Relaxed structures from a DFT study of interstitial H in amorphous In-Sn oxide (In:Sn = 9:1)

They can include metastable forms and reference structures, such as a clean host or a free molecule. Learned potentials proposed many of the starting structures, and made any amorphous part.

A periodic cell (HIn54O93Sn6, charge +1), relaxed in r2SCAN:
154
Lattice="12.5471 0 0 0 12.5471 0 0 0 12.5471" pbc="T T T"
In 4.899 4.634 0.188
Sn 10.76 4.896 0.202
H 12.183 7.162 0.291
O 2.084 11.206 0.345
O 11.613 0.077 0.438
In 3.781 1.635 0.588
O 12.284 3.668 0.882
O 1.626 1.437 1.02
O 7.019 4.842 1.147
O 12.023 6.6 1.073
O 9.324 11.178 1.238
O 7.821 1.755 1.255
O 9.444 7.938 1.314
In 5.029 11.292 1.3
O 6.393 7.838 1.439
O 3.753 9.534 1.454
In 7.921 9.481 1.47
Sn 1.575 9.557 1.501
O 12.077 9.741 1.461
In 1.569 6 1.589
O 4.768 3.155 1.725
O 3.926 5.86 1.692
In 11.951 1.856 1.8
O 9.811 4.994 1.954
In 8.078 6.378 2.118
Sn 11.152 11.493 2.162
O 4.058 0.295 2.316
O 6.775 11.151 2.346
O 2.031 7.826 2.425
In 6.83 3.188 2.485
In 8.203 0.217 2.566
In 4.547 7.856 2.571
In 11.009 8.18 2.682
In 2.062 0.085 2.849
O 10.255 0.741 2.787
O 0.048 0.18 3.149
O 1.652 10.571 3.212
In 3.79 4.511 3.38
O 1.624 5.254 3.515
O 8.177 9.198 3.543
O 11.943 2.903 3.615
O 10.837 10.279 3.735
O 6.648 1.454 3.757
O 2.912 2.608 3.904
In 10.304 4.329 3.894
O 8.268 3.766 3.989
O 7.235 6.496 4.135
O 10.098 6.728 4.075
O 12.493 8.117 4.21
In 4.618 1.149 4.277
O 3.88 6.725 4.325
O 4.976 9.185 4.332
O 5.53 4.053 4.411
In 1.858 7.25 4.54
In 6.772 10.5 4.463
O 8.437 12.18 4.637
In 0.237 10.239 4.741
In 1.124 3.648 4.827
O 2.801 12.42 4.828
In 11.592 1.119 4.898
In 8.553 7.92 5.125
Sn 7.212 4.899 5.391
O 5.466 11.846 5.364
In 7.974 1.623 5.457
O 11.703 4.72 5.503
O 9.974 2.23 5.614
In 3.742 10.566 5.6
In 9.743 10.869 5.65
In 11.451 6.845 5.748
O 1.921 9.454 5.805
O 11.709 11.747 5.869
In 4.91 7.488 5.992
O 0.652 2.018 6.053
O 2.734 4.489 6.085
O 10.398 8.783 6.057
O 7.898 9.898 6.156
O 4.527 1.634 6.337
O 9.037 5.078 6.363
O 0.924 6.821 6.398
O 6.96 3.219 6.526
In 4.629 3.7 6.524
In 2.45 0.967 6.607
O 5.666 5.653 6.73
In 10.616 3.692 7.035
O 7.707 7.379 6.963
O 5.117 9.339 7.059
O 7.544 0.837 7.397
O 3.307 7.413 7.486
O 3.542 11.783 7.455
In 5.591 12.469 7.455
In 1.33 8.499 7.631
In 2.155 5.514 7.801
O 10.903 6.83 7.863
O 9.833 11.081 7.919
In 7.116 9.124 7.998
O 0.967 0.175 8.073
In 10.315 8.918 8.143
In 8.78 6.088 8.244
O 11.113 2.034 8.252
O 2.622 2.396 8.253
O 0.374 4.443 8.341
O 12.207 9.629 8.438
In 0.607 2.315 8.569
In 6.97 2.764 8.607
O 5.072 3.62 8.644
In 11.723 11.842 8.55
O 6.838 11.064 8.799
In 4.16 8.825 8.915
O 10.202 4.552 9.008
In 8.54 12.445 9.016
In 5.45 5.706 9.22
O 7.443 4.899 9.326
O 0.994 6.941 9.252
O 2.132 9.444 9.31
In 2.385 11.655 9.26
O 5.567 0.945 9.41
Sn 11.817 5.825 9.42
O 6.001 7.857 9.366
O 8.878 8.079 9.382
O 3.38 5.508 9.546
O 8.346 1.966 9.896
In 3.934 2.248 9.876
O 4.162 10.72 9.994
O 10.431 0.208 10.074
In 10.427 2.528 10.197
O 0.447 11.372 10.387
In 0.084 9.298 10.604
O 2.767 0.611 10.743
O 0.15 2.071 10.729
O 11.416 7.468 10.707
In 5.888 11.655 10.663
In 2.356 6.816 10.849
O 12.022 4.809 11.129
O 3.991 8.039 11.079
O 10.59 9.845 11.18
O 7.929 12.174 11.201
O 5.887 5.943 11.4
Sn 9.585 8.082 11.383
O 6.181 3.246 11.462
In 7.751 4.679 11.501
O 3.338 3.176 11.728
In 6.043 8.024 11.728
In 0.954 0.244 11.844
In 1.15 3.552 11.828
O 9.281 6.113 11.826
In 3.354 9.883 11.772
In 9.94 11.693 11.808
In 7.25 1.539 11.857
O 9.577 3.434 11.896
O 7.901 8.981 11.899
O 1.469 8.587 12.103
O 5.547 10.15 12.15
O 1.989 5.408 12.272
O 5.357 0.395 12.396

A periodic cell (HIn54O93Sn6, charge +1), relaxed in HSE06:
154
Lattice="12.5471 0 0 0 12.5471 0 0 0 12.5471" pbc="T T T"
In 4.945 4.633 0.21
Sn 10.77 4.897 0.2
H 12.195 7.141 0.3
O 2.074 11.184 0.33
O 11.613 0.059 0.43
In 3.781 1.65 0.608
O 12.266 3.623 0.849
O 1.646 1.398 1.025
O 12.041 6.578 1.076
O 7.038 4.837 1.169
O 9.326 11.163 1.233
O 7.802 1.728 1.262
In 5.048 11.302 1.293
O 9.421 7.913 1.411
O 6.37 7.852 1.454
In 7.933 9.46 1.505
Sn 1.57 9.55 1.482
O 3.753 9.551 1.452
O 12.083 9.726 1.464
In 1.599 6.002 1.584
O 4.792 3.154 1.72
O 3.933 5.851 1.693
In 11.952 1.836 1.8
O 9.835 4.987 1.951
In 8.091 6.361 2.13
Sn 11.155 11.481 2.147
O 4.058 0.288 2.315
O 2.034 7.828 2.407
O 6.778 11.147 2.35
In 6.85 3.176 2.496
In 8.209 0.202 2.572
In 4.541 7.886 2.577
In 11.018 8.175 2.699
In 2.064 0.042 2.829
O 10.258 0.717 2.766
O 0.052 0.177 3.123
O 1.634 10.557 3.194
In 3.814 4.522 3.375
O 1.63 5.254 3.508
O 11.94 2.899 3.61
O 8.143 9.211 3.579
O 10.833 10.263 3.708
O 6.642 1.461 3.776
O 2.943 2.651 3.907
In 10.32 4.338 3.884
O 8.289 3.763 3.994
O 7.285 6.479 4.136
O 10.126 6.718 4.106
O 12.502 8.116 4.209
In 4.608 1.153 4.278
O 3.867 6.751 4.317
O 4.958 9.202 4.344
O 5.545 4.074 4.404
In 1.845 7.235 4.522
In 6.759 10.506 4.486
O 8.432 12.181 4.636
In 0.229 10.231 4.724
In 1.147 3.641 4.819
O 2.806 12.431 4.812
In 11.6 1.119 4.885
In 8.566 7.922 5.125
Sn 7.219 4.891 5.385
O 5.456 11.846 5.38
In 7.971 1.615 5.468
O 11.695 4.704 5.511
O 9.973 2.187 5.636
In 3.731 10.575 5.604
In 9.742 10.872 5.635
In 11.461 6.835 5.758
O 1.904 9.488 5.815
O 11.697 11.74 5.802
O 0.668 2.008 6.02
In 4.873 7.485 6
O 10.406 8.792 6.042
O 2.739 4.49 6.111
O 7.904 9.916 6.17
O 4.51 1.648 6.329
O 9.017 5.053 6.383
O 0.929 6.835 6.389
O 6.952 3.218 6.526
In 4.639 3.71 6.522
In 2.44 0.962 6.605
O 5.681 5.667 6.699
In 10.59 3.682 7.022
O 7.756 7.401 6.971
O 5.109 9.323 7.062
O 7.524 0.841 7.403
O 3.534 11.797 7.449
O 3.293 7.425 7.483
In 5.575 12.489 7.454
In 1.326 8.509 7.623
In 2.162 5.532 7.808
O 10.911 6.835 7.856
O 9.851 11.095 7.919
In 7.096 9.127 7.983
O 0.934 0.166 8.073
In 10.31 8.922 8.111
In 8.786 6.088 8.236
O 11.12 2.077 8.267
O 2.607 2.361 8.257
O 0.419 4.452 8.388
O 12.195 9.614 8.455
In 0.604 2.315 8.582
In 6.959 2.772 8.607
O 5.068 3.626 8.65
In 11.72 11.821 8.608
O 6.832 11.068 8.797
In 4.155 8.823 8.919
O 10.215 4.575 8.994
In 8.529 12.446 9.008
In 2.372 11.648 9.245
O 7.446 4.917 9.333
In 5.46 5.709 9.252
O 0.998 6.954 9.261
O 2.138 9.458 9.277
O 5.547 0.949 9.409
Sn 11.828 5.831 9.412
O 5.99 7.86 9.362
O 8.886 8.094 9.364
O 3.398 5.548 9.537
O 8.334 1.972 9.883
In 3.911 2.231 9.87
O 4.153 10.717 9.995
O 10.408 0.21 10.08
In 10.408 2.537 10.188
O 0.437 11.357 10.397
In 0.072 9.288 10.607
In 5.874 11.662 10.65
O 2.74 0.592 10.711
O 0.154 2.076 10.729
O 11.402 7.472 10.682
In 2.361 6.819 10.85
O 12.02 4.833 11.133
O 3.988 8.048 11.088
O 10.579 9.837 11.197
O 7.916 12.188 11.192
Sn 9.574 8.081 11.326
O 5.9 5.955 11.422
O 6.218 3.266 11.486
In 7.771 4.696 11.502
O 3.331 3.158 11.724
In 0.958 0.239 11.84
In 1.139 3.564 11.811
O 9.29 6.134 11.849
In 6.034 8.034 11.756
In 3.359 9.891 11.772
In 9.924 11.684 11.807
In 7.234 1.536 11.864
O 9.581 3.461 11.873
O 7.91 8.934 11.938
O 1.466 8.588 12.086
O 5.544 10.164 12.141
O 1.978 5.412 12.264
O 5.337 0.403 12.386

A periodic cell (HIn54O93Sn6, charge -1), relaxed in r2SCAN:
154
Lattice="12.5471 0 0 0 12.5471 0 0 0 12.5471" pbc="T T T"
H 10.8 8.461 0.072
In 4.903 4.643 0.195
Sn 10.806 5.01 0.261
O 11.62 0.052 0.417
O 2.075 11.208 0.353
In 3.777 1.625 0.581
O 12.313 3.652 0.834
O 1.643 1.405 1.032
O 6.984 4.798 1.15
O 9.354 11.116 1.191
O 7.822 1.731 1.26
O 11.929 6.461 1.294
In 5.053 11.28 1.301
O 6.343 7.853 1.444
O 3.744 9.54 1.444
In 7.933 9.415 1.537
Sn 1.568 9.528 1.48
O 12.088 9.732 1.494
In 1.36 5.975 1.597
O 4.763 3.126 1.716
O 4.022 5.854 1.73
O 9.245 7.786 1.669
In 11.95 1.853 1.77
O 9.716 4.838 1.951
In 7.991 6.26 2.219
Sn 11.148 11.463 2.161
O 4.064 0.275 2.311
O 6.791 11.144 2.349
O 2.041 7.786 2.381
In 6.817 3.152 2.49
In 8.21 0.188 2.566
In 4.519 7.841 2.559
In 11.075 7.964 2.572
In 2.059 0.018 2.805
O 10.251 0.724 2.753
O 0.049 0.171 3.119
O 1.653 10.527 3.208
In 3.785 4.527 3.37
O 1.649 5.247 3.527
O 11.95 2.889 3.593
O 8.133 9.261 3.639
O 6.634 1.432 3.758
O 10.817 10.293 3.755
O 2.919 2.621 3.914
In 10.289 4.309 3.895
O 8.222 3.778 4.011
O 7.169 6.499 4.202
O 10.089 6.633 4.151
O 12.485 8.086 4.182
In 4.592 1.168 4.267
O 4.959 9.207 4.329
O 5.5 4.033 4.432
O 3.891 6.742 4.353
In 1.874 7.26 4.523
In 6.761 10.523 4.519
O 8.445 12.192 4.649
In 0.201 10.207 4.721
In 1.118 3.651 4.832
O 2.795 12.411 4.802
In 11.594 1.109 4.874
In 8.581 7.922 5.129
Sn 7.172 4.887 5.431
O 5.451 11.863 5.375
In 7.965 1.617 5.461
O 11.711 4.681 5.509
O 9.969 2.237 5.574
In 3.735 10.556 5.581
In 11.473 6.836 5.734
In 9.751 10.855 5.672
O 1.923 9.433 5.758
O 11.729 11.761 5.851
O 0.656 2.005 6.04
In 4.979 7.495 5.995
O 2.718 4.474 6.109
O 10.394 8.785 6.106
O 7.897 9.929 6.218
O 4.51 1.613 6.34
O 8.982 5.013 6.414
O 0.947 6.814 6.382
O 6.918 3.185 6.534
In 4.599 3.673 6.54
In 2.44 0.944 6.592
O 5.622 5.616 6.763
O 7.618 7.343 6.901
In 10.594 3.688 7.029
O 5.136 9.352 7.067
O 7.546 0.831 7.405
O 3.532 11.765 7.443
O 3.342 7.42 7.479
In 5.594 12.449 7.463
In 1.375 8.5 7.601
In 2.194 5.532 7.815
O 10.873 6.76 7.768
O 9.851 11.121 7.899
In 7.161 9.105 8.025
O 0.97 0.184 8.075
O 11.115 2.04 8.227
O 2.631 2.376 8.241
In 8.771 6.113 8.23
In 10.407 8.901 8.247
O 0.415 4.436 8.342
O 12.296 9.699 8.296
In 0.609 2.318 8.54
In 6.968 2.768 8.618
In 11.718 11.852 8.557
O 5.067 3.613 8.663
O 6.843 11.067 8.811
In 4.181 8.821 8.922
O 10.23 4.54 9.022
In 8.563 12.442 9.014
In 5.461 5.7 9.246
O 1.06 6.921 9.214
O 7.457 4.901 9.32
O 8.805 8.089 9.309
O 2.149 9.443 9.306
In 2.389 11.653 9.253
O 5.562 0.94 9.407
Sn 11.84 5.83 9.357
O 6.004 7.848 9.372
O 3.394 5.51 9.583
O 8.348 1.978 9.897
In 3.929 2.238 9.872
O 4.171 10.728 9.99
O 10.452 0.289 10.082
In 10.432 2.542 10.193
O 11.344 7.633 10.21
O 0.475 11.393 10.379
In 0.098 9.324 10.527
O 10.518 10.017 10.632
O 2.776 0.601 10.745
O 0.177 2.127 10.708
In 5.905 11.657 10.665
In 2.346 6.822 10.887
O 4.006 8.036 11.091
O 12.119 5.019 11.169
O 7.945 12.186 11.194
Sn 9.684 8.16 11.345
O 5.923 5.946 11.412
O 6.226 3.268 11.457
In 7.813 4.707 11.51
O 3.348 3.165 11.714
In 0.96 0.265 11.841
In 1.165 3.635 11.778
O 9.334 6.16 11.791
In 6.079 8.027 11.751
In 3.361 9.888 11.767
In 9.966 11.654 11.759
In 7.263 1.548 11.855
O 9.653 3.497 11.888
O 7.947 8.96 11.943
O 1.471 8.624 12.045
O 5.553 10.156 12.142
O 5.368 0.398 12.392
O 2.117 5.411 12.352

A periodic cell (HIn54O93Sn6, charge -1), relaxed in HSE06:
154
Lattice="12.5471 0 0 0 12.5471 0 0 0 12.5471" pbc="T T T"
H 10.766 8.459 0.083
In 4.955 4.645 0.221
Sn 10.808 4.999 0.258
O 2.078 11.191 0.336
O 11.624 0.033 0.41
In 3.782 1.641 0.598
O 12.287 3.608 0.814
O 1.665 1.378 1.03
O 6.999 4.795 1.18
O 9.356 11.104 1.179
O 7.794 1.707 1.27
O 11.938 6.432 1.304
In 5.064 11.29 1.296
O 3.746 9.552 1.443
O 6.327 7.868 1.451
Sn 1.57 9.532 1.463
O 12.099 9.72 1.494
In 1.374 5.987 1.593
In 7.938 9.405 1.555
O 4.783 3.129 1.714
O 4.025 5.853 1.727
O 9.244 7.787 1.718
In 11.935 1.834 1.775
O 9.733 4.84 1.952
Sn 11.147 11.451 2.144
In 8.012 6.249 2.227
O 4.062 0.272 2.312
O 6.792 11.142 2.349
O 2.036 7.795 2.366
In 6.833 3.144 2.506
In 8.21 0.176 2.573
In 4.514 7.861 2.557
In 11.092 7.946 2.562
O 10.248 0.703 2.724
In 2.058 0.005 2.799
O 0.047 0.175 3.095
O 1.636 10.53 3.188
In 3.803 4.537 3.362
O 1.656 5.249 3.52
O 11.94 2.884 3.593
O 8.098 9.256 3.654
O 10.811 10.285 3.727
O 6.626 1.442 3.781
O 2.943 2.656 3.913
In 10.304 4.32 3.889
O 8.244 3.767 4.021
O 7.22 6.48 4.201
O 10.114 6.626 4.167
O 12.486 8.082 4.175
In 4.584 1.168 4.271
O 3.876 6.768 4.341
O 4.942 9.221 4.338
O 5.512 4.06 4.427
In 1.861 7.256 4.508
In 6.752 10.521 4.537
O 8.442 12.193 4.647
In 0.19 10.199 4.693
In 1.137 3.649 4.826
O 2.799 12.424 4.793
In 11.606 1.11 4.871
In 8.596 7.924 5.123
Sn 7.184 4.883 5.428
O 5.444 11.859 5.39
In 7.967 1.611 5.47
O 11.708 4.672 5.516
O 9.972 2.195 5.604
In 3.724 10.565 5.579
In 11.479 6.831 5.742
In 9.755 10.859 5.662
O 1.908 9.456 5.755
O 11.721 11.75 5.788
O 0.673 1.998 6.01
In 4.934 7.492 6
O 2.722 4.474 6.135
O 10.399 8.792 6.097
O 7.905 9.945 6.224
O 4.493 1.628 6.332
O 8.973 4.995 6.432
O 0.949 6.829 6.372
O 6.914 3.188 6.533
In 4.611 3.687 6.533
In 2.43 0.942 6.595
O 5.641 5.635 6.734
O 7.679 7.359 6.912
In 10.579 3.683 7.021
O 5.135 9.33 7.067
O 7.527 0.835 7.408
O 3.524 11.775 7.435
O 3.325 7.43 7.474
In 5.581 12.464 7.462
In 1.369 8.509 7.589
In 2.193 5.547 7.822
O 10.891 6.771 7.771
O 9.868 11.137 7.899
In 7.151 9.102 8.012
O 0.937 0.174 8.077
O 11.126 2.086 8.247
O 2.616 2.345 8.25
In 8.784 6.115 8.231
In 10.398 8.9 8.224
O 12.283 9.677 8.318
O 0.45 4.444 8.388
In 0.609 2.316 8.566
In 6.957 2.776 8.613
In 11.715 11.825 8.624
O 5.064 3.617 8.664
O 6.837 11.069 8.806
In 4.179 8.82 8.92
O 10.239 4.565 9.01
In 8.552 12.444 9.004
O 1.064 6.931 9.227
In 2.38 11.647 9.238
O 7.458 4.915 9.323
In 5.472 5.704 9.27
O 8.821 8.097 9.313
O 2.158 9.454 9.268
O 5.542 0.942 9.403
Sn 11.849 5.834 9.363
O 5.995 7.848 9.364
O 3.414 5.548 9.568
O 8.334 1.985 9.882
In 3.91 2.225 9.868
O 4.164 10.724 9.988
O 10.43 0.295 10.086
In 10.413 2.552 10.186
O 11.346 7.619 10.231
O 0.476 11.374 10.389
In 0.093 9.306 10.527
O 10.524 10.017 10.649
O 2.755 0.586 10.713
O 0.186 2.122 10.715
In 5.891 11.663 10.652
In 2.359 6.822 10.886
O 4.009 8.044 11.095
O 12.1 5.004 11.169
O 7.932 12.201 11.183
Sn 9.681 8.158 11.337
O 5.936 5.955 11.429
O 6.258 3.284 11.485
In 7.829 4.717 11.502
O 3.341 3.151 11.71
In 0.971 0.256 11.84
In 1.15 3.632 11.78
O 9.336 6.16 11.814
In 6.072 8.036 11.768
In 3.367 9.892 11.764
In 9.953 11.651 11.756
In 7.251 1.545 11.862
O 9.649 3.505 11.872
O 1.478 8.628 12.029
O 7.945 8.929 11.964
O 5.545 10.173 12.135
O 2.081 5.415 12.34
O 5.351 0.407 12.383

A periodic cell (HIn54O93Sn6, charge +1), relaxed in r2SCAN:
154
Lattice="12.5471 0 0 0 12.5471 0 0 0 12.5471" pbc="T T T"
In 4.911 4.665 0.179
Sn 10.781 4.91 0.265
O 11.607 0.071 0.424
O 2.057 11.232 0.408
In 3.781 1.66 0.574
O 12.331 3.68 0.897
O 1.625 1.453 0.995
O 11.915 6.546 1.067
O 7.016 4.86 1.154
O 9.311 11.203 1.225
O 7.826 1.774 1.251
O 9.423 7.962 1.27
In 5.026 11.311 1.278
O 6.403 7.858 1.429
O 3.741 9.54 1.44
Sn 1.56 9.511 1.492
In 7.901 9.519 1.467
O 12.067 9.717 1.464
In 1.305 5.946 1.574
O 4.774 3.163 1.71
O 4.028 5.881 1.692
In 11.987 1.844 1.791
O 9.737 4.944 1.981
In 8.048 6.398 2.146
Sn 11.142 11.476 2.151
O 4.041 0.303 2.284
O 2.005 7.753 2.35
O 6.764 11.191 2.33
In 6.83 3.206 2.479
In 4.521 7.842 2.522
In 11.107 7.992 2.534
In 8.215 0.242 2.561
O 10.274 0.749 2.786
In 2.056 12.499 2.755
O 0.064 0.15 3.121
O 1.641 10.48 3.236
In 3.796 4.551 3.339
O 1.608 5.241 3.5
O 8.132 9.202 3.516
O 11.964 2.894 3.607
O 6.615 1.485 3.744
O 10.81 10.316 3.745
O 2.95 2.673 3.921
In 10.302 4.29 3.89
O 8.249 3.767 4.02
O 10.096 6.722 4.053
In 4.579 1.172 4.241
O 7.258 6.549 4.194
O 12.481 8.073 4.163
O 3.845 6.727 4.302
O 4.917 9.193 4.302
O 5.525 4.135 4.436
In 6.72 10.508 4.416
In 1.829 7.223 4.494
O 8.41 12.218 4.622
In 0.163 10.19 4.742
In 1.148 3.648 4.826
O 2.777 12.439 4.769
In 11.597 1.111 4.872
In 8.616 7.972 5.105
O 5.427 11.853 5.329
In 7.95 1.656 5.437
Sn 7.228 4.927 5.409
O 11.684 4.709 5.505
O 9.967 2.237 5.574
In 3.682 10.586 5.558
In 9.718 10.905 5.626
In 11.446 6.833 5.742
O 1.854 9.489 5.836
O 11.681 11.766 5.902
O 0.649 2.023 6.041
In 4.833 7.509 5.952
O 10.489 8.826 6.032
O 2.76 4.516 6.097
O 7.862 9.928 6.081
O 4.52 1.649 6.311
O 9.022 5.095 6.426
O 0.922 6.818 6.385
O 6.937 3.247 6.535
In 4.654 3.722 6.491
In 2.442 0.967 6.57
O 5.763 5.782 6.758
In 10.585 3.667 7.017
O 5.078 9.346 7.027
O 8.121 7.593 7.132
O 7.538 0.861 7.379
O 3.533 11.798 7.423
In 5.572 12.511 7.408
O 3.28 7.432 7.479
In 1.26 8.497 7.633
In 2.196 5.535 7.807
O 10.982 6.812 7.901
In 7.041 9.201 7.912
O 9.767 11.041 7.904
O 0.944 0.151 8.031
In 10.193 8.862 8.111
O 11.101 2.024 8.236
O 2.616 2.356 8.238
O 0.453 4.41 8.339
In 8.838 6.064 8.353
In 0.599 2.276 8.546
O 12.111 9.577 8.497
In 11.694 11.798 8.475
In 6.958 2.776 8.617
O 5.062 3.659 8.616
O 6.804 11.1 8.765
In 4.132 8.827 8.906
O 10.251 4.511 9.022
In 8.526 12.458 8.997
In 5.482 5.735 9.217
In 2.377 11.677 9.229
O 0.989 6.944 9.298
O 6.027 7.904 9.323
O 2.102 9.473 9.266
O 5.563 0.975 9.384
O 7.457 4.876 9.35
Sn 11.885 5.741 9.386
O 3.408 5.552 9.558
O 9.095 7.902 9.597
O 8.351 1.971 9.895
In 3.926 2.261 9.85
O 10.427 0.177 10.036
O 4.142 10.731 9.977
In 10.438 2.501 10.205
O 0.448 11.416 10.363
In 0.103 9.374 10.611
In 5.866 11.683 10.638
O 2.768 0.611 10.733
O 0.145 2.085 10.717
In 2.377 6.817 10.895
O 11.567 7.447 11.012
O 4.006 8.067 11.048
O 12.065 4.844 11.148
O 10.618 9.823 11.246
O 7.917 12.179 11.177
O 5.923 5.974 11.387
O 6.199 3.266 11.464
In 7.781 4.68 11.531
Sn 9.592 8.089 11.565
O 3.35 3.184 11.696
In 6.059 8.056 11.706
In 0.951 0.26 11.834
In 1.175 3.561 11.813
In 3.349 9.912 11.771
In 9.931 11.688 11.787
In 7.251 1.545 11.855
O 9.624 3.434 11.907
O 9.313 6.095 11.865
H 11.958 7.114 11.86
O 7.889 9.053 11.901
O 1.513 8.647 12.062
O 5.527 10.178 12.131
O 2.054 5.4 12.325
O 5.356 0.417 12.375

A periodic cell (HIn54O93Sn6, charge +1), relaxed in HSE06:
154
Lattice="12.5471 0 0 0 12.5471 0 0 0 12.5471" pbc="T T T"
In 4.968 4.675 0.211
Sn 10.789 4.903 0.266
O 11.611 0.053 0.417
O 2.063 11.211 0.382
In 3.781 1.678 0.597
O 12.307 3.631 0.861
O 1.642 1.415 1.002
O 11.931 6.517 1.09
O 7.036 4.858 1.18
O 9.314 11.194 1.221
O 7.806 1.743 1.256
O 9.427 7.952 1.299
In 5.036 11.32 1.269
O 6.394 7.861 1.442
O 3.749 9.55 1.439
Sn 1.569 9.517 1.48
In 7.91 9.505 1.487
O 12.083 9.708 1.47
In 1.335 5.964 1.563
O 4.798 3.169 1.71
O 4.035 5.88 1.695
In 11.986 1.824 1.79
O 9.755 4.943 1.983
Sn 11.148 11.467 2.138
In 8.064 6.394 2.154
O 4.043 0.299 2.285
O 2.012 7.764 2.339
O 6.763 11.185 2.329
In 6.857 3.192 2.484
In 4.519 7.859 2.526
In 11.124 7.98 2.531
In 8.225 0.224 2.564
O 10.278 0.73 2.764
In 2.059 12.495 2.757
O 0.065 0.152 3.102
O 1.633 10.488 3.218
In 3.815 4.559 3.336
O 1.615 5.235 3.485
O 8.109 9.201 3.531
O 11.959 2.891 3.6
O 10.81 10.307 3.72
O 6.612 1.497 3.764
O 2.972 2.697 3.911
In 10.311 4.295 3.88
O 8.261 3.773 4.026
O 10.118 6.733 4.065
In 4.578 1.17 4.245
O 7.306 6.538 4.198
O 12.494 8.073 4.155
O 3.833 6.748 4.296
O 4.904 9.202 4.312
In 6.707 10.505 4.421
O 5.524 4.157 4.453
In 1.817 7.203 4.476
O 8.412 12.221 4.62
In 0.157 10.189 4.721
In 1.168 3.635 4.808
O 2.787 12.448 4.763
In 11.597 1.113 4.864
In 8.631 7.978 5.107
O 5.423 11.847 5.342
In 7.949 1.648 5.446
Sn 7.227 4.924 5.409
O 11.664 4.706 5.506
O 9.963 2.217 5.586
In 3.674 10.592 5.562
In 9.722 10.903 5.613
In 11.455 6.835 5.742
O 11.668 11.765 5.844
O 1.832 9.534 5.85
O 0.664 2.014 6.008
In 4.802 7.505 5.959
O 10.501 8.834 6.022
O 2.762 4.511 6.114
O 7.862 9.936 6.074
O 4.505 1.657 6.304
O 0.926 6.834 6.373
O 6.933 3.247 6.537
In 4.657 3.725 6.492
O 8.992 5.095 6.452
In 2.43 0.959 6.571
O 5.778 5.804 6.742
In 10.555 3.675 7.006
O 5.066 9.332 7.026
O 8.194 7.65 7.165
O 7.519 0.863 7.383
O 3.524 11.809 7.418
In 5.556 12.528 7.406
O 3.263 7.445 7.472
In 1.251 8.509 7.626
In 2.196 5.552 7.804
O 11.001 6.808 7.891
In 7.018 9.214 7.89
O 9.777 11.042 7.906
O 0.906 0.139 8.034
In 10.181 8.847 8.095
O 11.102 2.073 8.244
O 2.597 2.322 8.24
O 0.492 4.414 8.377
In 8.842 6.073 8.363
O 12.094 9.556 8.521
In 11.688 11.763 8.529
In 0.591 2.271 8.555
In 6.947 2.783 8.616
O 5.056 3.659 8.621
O 6.797 11.105 8.759
In 4.125 8.821 8.907
O 10.257 4.534 9.012
In 8.515 12.458 8.989
In 5.489 5.738 9.237
O 2.105 9.479 9.24
In 2.361 11.664 9.212
O 0.985 6.951 9.307
O 6.019 7.906 9.308
O 5.543 0.977 9.382
O 7.455 4.889 9.354
Sn 11.895 5.74 9.377
O 3.423 5.593 9.538
O 9.142 7.878 9.616
In 3.899 2.239 9.845
O 8.336 1.976 9.883
O 10.404 0.178 10.036
O 4.133 10.724 9.973
In 10.421 2.51 10.194
O 0.435 11.397 10.373
In 0.089 9.362 10.628
In 5.849 11.687 10.624
O 2.738 0.589 10.694
O 0.146 2.088 10.714
In 2.382 6.819 10.889
O 11.57 7.453 11.049
O 12.055 4.859 11.144
O 4.008 8.07 11.05
O 7.903 12.191 11.168
O 10.607 9.819 11.274
O 5.937 5.985 11.403
O 6.231 3.284 11.497
In 7.801 4.688 11.526
Sn 9.597 8.082 11.575
O 3.333 3.159 11.69
In 6.053 8.064 11.722
In 0.959 0.251 11.829
In 1.16 3.57 11.796
In 3.354 9.912 11.765
In 9.919 11.684 11.785
In 7.233 1.539 11.859
O 9.626 3.45 11.887
O 9.316 6.098 11.9
H 11.963 7.11 11.884
O 7.89 9.019 11.931
O 1.521 8.648 12.053
O 5.522 10.191 12.121
O 2.033 5.404 12.309
O 5.333 0.426 12.364
